Relaxed surfaces of CsB2Nb6O11 (P-3m1)

Miller indices refer to the conventional cell with roughly a = 5.9 Å, c = 9.6 Å. A slab's termination, or an adsorbate's site, needn't be the most stable one. Unless it was free, the lattice is the bulk crystal's, which may come from another functional.

A (0001) slab (8 B, 4 Cs, 24 Nb and 44 O atoms), relaxed in r2SCAN:
80
Lattice="5.9291 0 0 0 10.2696 0 0 0 35.6764" pbc="T T F"
Cs 0 10.255 8.511
O 0 2.023 10.667
B 0 3.415 10.691
O 1.204 4.11 10.718
O 4.725 4.11 10.718
O 2.965 7.149 10.716
B 2.965 8.539 10.689
O 1.76 9.235 10.668
O 4.169 9.235 10.668
O 2.965 1.675 10.773
O 0 6.857 10.776
Nb 2.965 3.508 11.823
Nb 1.569 5.929 11.824
Nb 4.36 5.929 11.824
Nb 1.391 0.787 11.878
Nb 4.538 0.787 11.878
Nb 0 8.652 11.879
O 1.488 2.564 13.012
O 4.441 2.564 13.012
O 0 5.133 13.007
O 1.486 7.678 13.015
O 4.443 7.678 13.015
O 2.965 10.246 13.019
Nb 0 1.592 14.176
Nb 1.569 4.316 14.165
Nb 4.36 4.316 14.165
Nb 2.965 6.735 14.167
Nb 1.391 9.453 14.18
Nb 4.538 9.453 14.18
O 0 3.418 15.241
O 1.76 1.013 15.344
O 4.169 1.013 15.344
B 2.965 1.707 15.343
O 2.965 3.105 15.33
O 1.207 6.127 15.327
O 4.722 6.127 15.327
B 0 6.826 15.339
O 0 8.214 15.344
O 2.965 8.535 15.254
Cs 2.965 5.138 17.848
Cs 0 10.266 17.829
O 0 2.03 20.347
B 0 3.428 20.333
O 1.205 4.122 20.332
O 4.725 4.122 20.332
O 2.965 7.19 20.332
B 2.965 8.578 20.337
O 1.757 9.277 20.349
O 4.172 9.277 20.349
O 2.965 1.716 20.435
O 0 6.869 20.422
Nb 1.396 0.818 21.512
Nb 4.533 0.818 21.512
Nb 2.965 3.542 21.5
Nb 1.574 5.951 21.496
Nb 4.356 5.951 21.496
Nb 0 8.669 21.509
O 2.965 0.002 22.67
O 1.477 2.57 22.665
O 4.452 2.57 22.665
O 0 5.159 22.658
O 1.479 7.726 22.662
O 4.45 7.726 22.662
Nb 1.573 4.347 23.798
Nb 4.356 4.347 23.798
Nb 2.965 6.752 23.797
Nb 0 1.627 23.854
Nb 1.395 9.475 23.853
Nb 4.534 9.475 23.853
O 0 3.46 24.904
O 2.965 8.547 24.901
O 1.76 1.024 24.958
O 4.169 1.024 24.958
B 2.965 1.72 24.985
O 2.965 3.112 25.01
O 1.205 6.169 25.008
O 4.724 6.169 25.008
B 0 6.865 24.988
O 0 8.255 24.961
Cs 2.965 5.149 27.165

A (01-12) slab (6 B, 3 Cs, 18 Nb and 33 O atoms), relaxed in r2SCAN with the first 22 atoms held:
60
Lattice="5.9291 0 0 0 14.0908 0 0 0 26.7373" pbc="T T F"
B 2.965 2.956 11.516
O 0 9.822 11.706
Nb 1.571 8.426 11.867
Nb 4.358 8.426 11.867
O 2.965 10.117 11.858
Cs 0 0 12.162
O 0 7.045 12.162
O 2.965 3.973 12.466
Nb 1.571 5.665 12.456
Nb 4.358 5.665 12.456
O 0 4.269 12.618
B 2.965 11.135 12.808
O 1.759 11.64 13.288
O 4.171 11.64 13.288
Nb 0 10.409 13.731
O 1.482 8.917 13.92
O 4.447 8.917 13.92
Nb 2.965 7.424 14.109
O 1.206 6.193 14.552
O 4.723 6.193 14.552
B 0 6.698 15.031
O 2.965 13.565 15.222
O 2.965 5.966 8.128
O 2.965 3.182 8.158
O 0 0.859 8.278
Nb 1.348 4.655 8.391
Nb 4.581 4.655 8.391
O 0 6.348 8.449
Nb 1.453 1.929 8.935
Nb 4.476 1.929 8.935
Cs 2.965 10.355 8.872
O 2.965 0.685 9.342
B 0 7.402 9.328
O 1.215 7.942 9.762
O 4.714 7.942 9.762
Nb 2.965 6.658 10.217
O 1.485 5.152 10.386
O 4.444 5.152 10.386
Nb 0 3.634 10.594
O 1.765 2.443 11.034
O 4.164 2.443 11.034
Nb 1.372 12.115 15.406
Nb 4.557 12.115 15.406
O 0 13.787 15.353
Cs 2.965 3.633 15.598
O 2.965 10.775 15.767
Nb 1.352 9.396 15.945
Nb 4.577 9.396 15.945
O 0 7.722 15.962
O 2.965 8.082 16.173
B 0 0.677 16.392
O 1.242 1.118 16.832
O 4.687 1.118 16.832
Nb 2.965 14.03 17.024
O 1.521 12.64 17.464
O 4.408 12.64 17.464
Nb 0 11.303 17.634
O 1.697 9.908 18.233
B 2.965 9.945 18.227
O 4.232 9.908 18.233

A (10-12) slab (6 B, 3 Cs, 18 Nb and 33 O atoms), relaxed in r2SCAN with the first 22 atoms held:
60
Lattice="5.9291 0 0 0 14.0908 0 0 0 26.9276" pbc="T T F"
O 1.482 11.781 11.706
O 4.447 11.781 11.706
Nb 1.393 9.702 12.068
Nb 4.536 9.702 12.068
O 1.759 7.577 12.464
O 4.171 7.577 12.464
O 0 13.934 12.748
B 2.965 7.067 12.938
O 2.965 13.764 13.033
Nb 0 11.876 13.207
Cs 2.965 2.864 13.464
O 2.965 9.909 13.464
Nb 0 7.943 13.72
O 2.965 6.055 13.895
B 2.965 12.752 13.989
O 0 5.885 14.18
O 1.759 12.241 14.463
O 4.171 12.241 14.463
Nb 1.393 10.117 14.86
Nb 4.536 10.117 14.86
O 1.482 8.038 15.222
O 4.447 8.038 15.222
O 2.827 0.649 8.027
Nb 1.513 13.435 8.69
Nb 4.476 13.603 8.688
O 5.096 1.738 8.892
O 1.206 11.333 8.961
O 4.745 11.417 8.977
B 5.926 10.846 9.447
Nb 3.073 1.84 9.776
B 5.664 1.83 10.146
O 2.971 3.608 10.136
Nb 2.98 11.688 10.13
O 5.922 13.562 10.057
O 5.916 9.842 10.415
O 1.034 1.869 10.519
O 2.966 9.695 10.678
Cs 0.256 5.166 10.77
O 4.697 1.832 11.166
Nb 1.582 13.867 11.331
Nb 4.317 13.833 11.384
Nb 4.317 5.986 15.543
Nb 1.582 5.952 15.597
O 4.697 3.896 15.762
Cs 0.256 0.562 16.158
O 2.966 10.123 16.25
O 1.034 3.859 16.409
O 5.916 9.976 16.513
O 2.971 2.12 16.792
B 5.664 3.898 16.782
Nb 2.98 8.131 16.798
O 5.922 6.256 16.871
Nb 3.073 3.888 17.152
B 5.926 8.972 17.481
O 5.096 3.99 18.036
O 4.745 8.402 17.95
O 1.206 8.486 17.967
Nb 4.476 6.215 18.24
Nb 1.513 6.384 18.238
O 2.827 5.078 18.9

A (01-11) slab (6 B, 3 Cs, 18 Nb and 33 O atoms), relaxed in r2SCAN with the first 20 atoms held:
60
Lattice="5.9291 0 0 -2.9646 10.9295 0 0 0 28.751" pbc="T T F"
O 0 6.077 12.723
O 2.965 6.307 12.961
Nb -1.393 7.681 13.258
Nb 1.393 7.681 13.258
O 2.965 9.083 13.423
Nb -1.393 10.485 13.588
Nb 1.393 10.485 13.588
O 0 0.93 13.884
O 2.965 1.16 14.123
B 2.965 1.818 15.35
O -1.759 7.508 15.412
O 1.759 7.508 15.412
Nb 0 8.815 15.388
Cs 0 4.825 15.689
O -1.482 10.29 15.689
O 1.482 10.29 15.689
Nb 0 0.834 15.99
O 1.759 2.142 15.967
O 4.171 2.142 15.967
B 2.965 7.831 16.028
O 2.965 4.42 7.828
O 0 6.716 8.378
O 0 3.98 8.722
Nb 1.508 5.277 8.748
Nb 4.422 5.277 8.748
Nb -1.621 8.029 9.082
Nb 1.621 8.029 9.082
O 0 9.392 9.242
Cs 2.965 1.549 9.444
O 2.965 9.642 9.667
O -1.199 5.117 10.868
O 1.199 5.117 10.868
Nb 2.965 6.345 10.858
B 2.965 10.314 10.866
O -1.486 7.868 11.134
O 1.486 7.868 11.134
B 0 5.418 11.504
Nb 0 9.327 11.464
O -1.747 10.662 11.455
O 1.747 10.662 11.455
O 2.965 8.482 17.251
O 0 8.772 17.608
Nb -1.61 10.126 17.764
Nb 1.61 10.126 17.764
O 2.965 0.553 18.068
Nb 1.386 1.969 18.111
Nb 4.543 1.969 18.111
O 2.965 3.492 18.374
O 0 3.539 18.599
Cs 2.965 6.905 19.765
B 0 4.148 19.897
Nb 0 0.483 19.958
O -1.268 9.876 20.135
O 1.268 9.876 20.135
B 0 9.96 20.115
O 1.518 1.785 20.229
O 4.412 1.785 20.229
Nb 2.965 3.241 20.235
O 1.235 4.431 20.452
O 4.694 4.431 20.452

A (02-21) slab (10 B, 5 Cs, 30 Nb and 55 O atoms), relaxed in r2SCAN with the first 36 atoms held:
100
Lattice="5.9291 0 0 -2.9646 19.9679 0 0 0 28.7482" pbc="T T F"
B 2.965 9.114 12.263
Nb -1.393 17.954 12.515
Nb 1.393 17.954 12.515
Nb 0 8.01 12.663
O 1.759 9.289 12.937
O 4.171 9.289 12.937
O 2.965 19.225 13.115
O 0 4.533 13.152
Cs 0 11.965 13.276
O 2.965 4.704 13.437
O 0 19.396 13.4
O -1.759 14.64 13.614
O 1.759 14.64 13.614
Nb 0 15.919 13.889
Nb 1.393 5.975 14.037
Nb 4.536 5.975 14.037
B 2.965 14.816 14.288
O 2.965 7.303 14.516
O -1.482 17.287 14.516
O 1.482 17.287 14.516
B 0 19.758 14.744
Nb 1.393 8.63 14.996
Nb 4.536 8.63 14.996
Nb 2.965 18.654 15.144
O -1.206 19.933 15.418
O 1.206 19.933 15.418
O 2.965 9.901 15.596
O 2.965 15.178 15.633
Cs 0 2.641 15.757
O 0 10.072 15.881
O 0 15.348 15.918
O 1.759 5.317 16.096
O 4.171 5.317 16.096
Nb 0 6.596 16.37
Nb -1.571 16.619 16.518
Nb 1.571 16.619 16.518
O 2.936 4.038 8.01
Cs 3.574 0.904 8.551
O 2.991 19.291 8.633
O -1.242 13.53 8.668
O 1.246 13.53 8.668
O -0.05 3.428 8.755
O 0.003 6.152 9.045
Cs 2.954 10.96 8.971
Nb 1.477 4.639 9.101
Nb 4.389 4.69 9.093
Nb 2.967 14.641 9.204
B 0.002 13.654 9.278
O -1.532 15.997 9.586
O 1.538 15.997 9.583
B 2.991 18.834 9.842
Nb 1.612 7.245 10.02
Nb 4.32 7.259 10.03
Nb 0.003 17.271 10.152
O 0.005 8.532 10.482
O -1.702 18.578 10.574
O 1.729 18.586 10.564
O 0.002 13.871 10.688
O 2.963 8.739 10.944
O 2.966 13.896 10.908
O 1.188 4.029 11.124
O 4.721 4.048 11.122
Nb 2.953 5.231 11.401
Nb -1.369 15.311 11.574
Nb 1.373 15.312 11.575
B -0.01 4.177 11.813
O 1.492 6.661 12.01
O 4.427 6.662 12.014
O 2.966 16.602 12.079
B 2.963 5.491 16.758
O 1.488 7.954 17.014
O 4.422 8.02 17.031
O 0 17.886 17.095
B -0.032 10.475 17.171
Nb -1.578 19.24 17.475
Nb 1.579 19.24 17.475
Nb 2.929 9.358 17.741
Cs 3.037 13.075 17.802
O -1.14 10.644 17.949
O 1.169 10.63 17.905
O 2.965 0.653 18.101
O 2.976 5.857 18.084
O 0.001 0.68 18.335
O 0.085 5.981 18.572
O -1.263 15.845 18.76
O 1.267 15.844 18.76
B 0.003 15.949 18.806
Nb 4.436 7.244 18.867
Nb 2.965 17.385 18.92
Nb 1.6 7.259 19.05
O -1.406 18.574 19.464
O 1.407 18.574 19.464
Nb 0.362 9.665 19.598
B 0.001 0.938 19.732
Nb 2.965 0.118 19.894
O 1.24 1.035 20.349
O 4.691 1.035 20.349
Nb 3.354 9.063 20.471
O 1.44 8.356 20.75
O -0.965 10.081 20.92

A (11-20) slab (8 B, 4 Cs, 24 Nb and 44 O atoms), relaxed in r2SCAN:
80
Lattice="9.6482 0 0 0 10.2696 0 0 0 28.416" pbc="T T F"
O 6.187 4.554 8.068
Cs 9.491 2.921 8.411
Nb 5.736 6.44 8.494
O 6.097 8.665 8.545
O 2.702 0.848 8.653
Nb 3.946 9.342 8.671
O 2.387 8.484 9.509
B 6.768 8.466 9.743
B 2.599 1.609 9.768
O 2.508 2.989 9.817
Nb 5.945 3.727 9.78
O 4.871 0.154 9.942
O 7.179 2.021 9.903
Nb 3.624 6.895 9.925
O 7.14 7.127 9.88
O 6.98 9.317 10.815
O 2.558 0.931 11.046
Nb 3.562 4.266 11.052
Nb 6.115 0.98 11.161
O 4.802 2.564 11.162
Nb 5.97 5.957 11.24
Nb 3.536 9.353 11.275
O 4.793 7.655 11.447
O 7.151 4.226 11.524
O 2.421 6.083 11.617
Nb 3.707 1.609 12.708
O 7.19 2.131 12.711
O 2.678 3.423 12.733
B 7.184 3.518 12.722
Nb 5.99 8.728 12.748
O 4.809 5.15 12.757
B 2.434 6.805 12.783
O 7.041 6.947 12.792
O 2.441 8.215 12.761
Cs 9.634 10.202 12.793
O 7.175 4.204 13.935
O 2.494 6.158 14.021
Nb 6.013 0.872 14.06
O 4.866 2.63 14.147
Nb 3.686 9.492 14.103
Nb 3.686 4.357 14.313
O 4.866 7.765 14.269
O 2.494 1.023 14.395
Nb 6.013 6.007 14.356
O 7.175 9.339 14.481
B 2.434 1.671 15.633
O 7.041 1.813 15.624
Cs 9.634 5.067 15.623
O 4.809 0.015 15.659
O 2.441 3.08 15.655
Nb 5.99 3.593 15.668
Nb 3.707 6.744 15.708
O 7.19 7.266 15.705
O 2.678 8.558 15.683
B 7.184 8.653 15.694
O 2.421 0.948 16.799
O 7.151 9.361 16.892
O 4.793 2.521 16.969
Nb 3.536 4.219 17.141
Nb 5.97 0.823 17.176
Nb 6.115 6.115 17.255
O 4.802 7.699 17.254
O 2.558 6.065 17.37
Nb 3.562 9.401 17.364
O 6.98 4.182 17.601
Nb 3.624 1.76 18.491
O 7.14 1.992 18.536
O 4.871 5.289 18.474
O 7.179 7.156 18.513
B 2.599 6.744 18.648
O 2.508 8.124 18.599
Nb 5.945 8.862 18.636
B 6.768 3.331 18.673
O 2.387 3.349 18.907
Nb 3.946 4.207 19.745
O 2.702 5.983 19.763
Nb 5.736 1.305 19.922
O 6.097 3.53 19.871
Cs 9.491 8.056 20.005
O 6.187 9.689 20.348

A (11-23) slab (10 B, 5 Cs, 30 Nb and 55 O atoms), relaxed in r2SCAN with the first 37 atoms held:
100
Lattice="10.2696 0 0 5.1348 13.122 0 0 0 27.1819" pbc="T T F"
O 11.285 4.065 11.748
O 7.165 10.941 11.663
B 8.558 10.938 11.66
O 11.981 11.008 11.725
Nb 6.744 2.391 11.845
O 2.567 0.533 12.149
O 7.702 0.533 12.149
Cs 10.27 7.094 12.149
O 9.254 10.123 12.55
Nb 13.795 11.798 12.453
O 3.104 3.247 12.635
O 8.558 3.18 12.573
B 1.712 3.25 12.638
Nb 4.33 1.446 12.87
Nb 9.465 1.326 13
O 4.12 9.749 12.956
O 10.27 12.65 13.239
O 1.015 2.43 13.522
Nb 5.939 10.853 13.477
Nb 11.074 10.733 13.608
O 12.3 8.931 13.843
B 13.693 8.928 13.84
O 6.15 2.056 13.928
O 6.846 8.999 13.905
Nb 1.609 0.381 14.025
Cs 5.135 5.085 14.329
O 7.702 11.646 14.329
O 12.837 11.646 14.329
Nb 8.661 9.788 14.632
O 4.12 8.114 14.729
O 3.423 1.171 14.753
B 6.846 1.241 14.818
O 8.239 1.238 14.815
Nb 14.6 12.559 15.049
O 9.254 7.739 15.136
Nb 9.465 12.438 15.18
O 5.135 10.641 15.419
O 11.19 5.553 6.807
O 3.354 5.61 6.956
B 2.093 5.204 7.392
O 4.454 0.593 8.427
Nb 10.032 5.298 8.445
O 9.26 0.635 8.631
Nb 4.327 5.075 8.555
O 5.038 3.327 8.722
O 6.099 5.779 9.147
Nb 6.031 1.546 9.239
Nb 10.836 1.787 9.152
Cs 12.222 9.648 9.216
O 1.636 0.046 9.544
O 12.302 12.889 9.493
B 13.714 12.949 9.488
O 11.01 6.393 9.595
Nb 11.898 4.4 9.72
O 2.543 2.479 9.818
O 8.28 5.049 9.869
O 7.718 2.448 10.018
B 6.878 5.078 10.045
Nb 3.546 0.627 10.095
O 3.568 5.302 10.284
O 14.387 12.127 10.403
Nb 9.414 3.403 10.62
Nb 4.32 3.252 10.739
O 9.261 11.766 10.785
O 10.306 1.524 11.08
O 6.249 4.383 11.089
Nb 11.076 12.878 11.315
Nb 5.952 12.722 11.432
O 6.147 0.433 15.719
Nb 5.957 8.659 15.728
Nb 11.089 8.866 15.7
O 7.151 6.802 15.861
B 8.541 6.913 15.945
O 1.035 0.02 16.132
O 11.937 6.941 16.241
Nb 11.841 11.526 16.285
Cs 1.573 3.107 16.516
O 12.815 9.67 16.538
O 7.715 9.556 16.558
O 9.211 6.205 16.934
Nb 3.652 7.917 16.946
B 6.885 12.298 16.978
O 8.28 12.338 16.988
O 13.683 12.28 17.035
Nb 4.387 10.443 17.287
Nb 9.488 10.587 17.277
Nb 5.922 6.59 17.6
O 10.301 8.726 17.724
O 6.238 11.418 17.827
O 4.107 5.704 17.859
Nb 10.964 6.93 17.972
O 11.003 11.583 18.062
Nb 6.503 9.268 18.236
B 2.897 5.992 18.492
Cs 7.387 1.379 18.568
O 12.062 5.216 18.55
Nb 8.405 6.006 18.848
O 12.918 7.346 18.769
O 6.945 7.399 19.121
O 8.337 4.314 19.298

A (11-22) slab (10 B, 5 Cs, 30 Nb and 55 O atoms), relaxed in r2SCAN with the first 32 atoms held:
100
Lattice="10.2696 0 0 0 11.3244 0 0 0 28.8189" pbc="T T F"
Nb 9.465 4.369 12.51
Nb 3.526 1.57 12.634
Nb 4.33 4.276 12.662
O 6.15 5.46 12.961
O 9.254 11.27 13.052
O 0 2.558 13.242
Cs 0 8.22 13.242
O 1.015 5.17 13.431
O 4.12 10.98 13.522
Nb 5.939 0.84 13.821
Nb 6.744 3.546 13.849
Nb 0.804 0.747 13.973
O 8.558 4.461 14.411
O 2.567 1.782 14.504
O 7.702 1.782 14.504
B 1.712 4.542 14.461
O 3.104 4.539 14.459
O 2.031 10.349 14.55
B 3.423 10.346 14.548
O 6.846 10.427 14.598
Nb 4.33 2.816 15.036
Nb 8.661 0.018 15.16
Nb 9.465 2.723 15.187
O 1.015 3.907 15.486
O 4.12 9.718 15.577
O 5.135 1.006 15.767
Cs 5.135 6.668 15.767
O 6.15 3.618 15.957
O 9.254 9.428 16.048
Nb 0.804 10.612 16.347
Nb 1.609 1.994 16.375
Nb 5.939 10.519 16.499
O 0.018 5.503 8.205
O 6.57 8.282 8.245
O 4.153 2.727 8.461
Cs 3.956 10.142 8.722
Cs 8.982 10.269 8.796
Nb 5.701 3.841 8.874
Nb 0.975 4.003 8.952
Nb 6.678 6.682 9.022
O 7.688 4.833 9.26
O 6.895 2.372 9.399
O 1.17 9.049 9.399
B 3.445 2.138 9.506
O 2.078 2.163 9.487
O 2.675 4.908 9.554
O 3.056 7.593 9.659
B 1.685 7.94 9.84
Nb 9.474 5.843 9.951
Nb 8.669 3.216 10.111
Nb 4.198 6.111 10.107
O 4.14 1.512 10.542
O 0.917 6.959 10.587
O 5.117 4.123 10.719
O 9.239 1.256 11.027
O 6.084 6.745 10.982
Nb 0.81 2.387 11.245
Nb 1.592 5.11 11.348
Nb 5.944 2.284 11.473
O 8.229 6.107 11.888
O 7.163 0.594 12.033
B 8.555 0.609 12.043
O 2.566 3.335 11.976
O 7.713 3.315 11.964
O 3.44 6.046 11.968
B 6.851 6.109 11.973
O 1.7 0.694 12.072
O 2.581 0.257 16.99
O 3.429 2.935 16.953
B 6.847 2.973 16.983
O 8.236 2.957 16.971
O 7.728 0.216 17.063
O 1.651 8.816 17.129
B 8.562 8.862 17.099
O 7.184 8.827 17.153
Nb 9.468 1.288 17.55
Nb 3.515 9.827 17.619
Nb 4.341 1.189 17.728
O 6.154 2.316 17.994
O 9.302 8.316 18.164
O 0.071 10.803 18.3
Cs 1.999 5.074 18.428
O 1.043 2.095 18.471
O 4.124 7.918 18.491
Nb 6.705 0.409 18.888
Nb 0.903 8.825 19.049
Nb 5.892 9.062 18.98
O 2.403 10.117 19.383
B 1.763 1.512 19.513
O 3.142 1.466 19.489
O 8.51 1.214 19.626
O 7.789 10.096 19.558
B 3.542 8.085 19.776
O 7.064 7.479 19.934
O 2.275 7.624 19.987
Nb 4.118 10.922 20.002
Nb 8.619 8.498 20.12
Nb 9.81 11.21 20.155
O 1.1 0.945 20.588
O 4.382 8.848 20.591
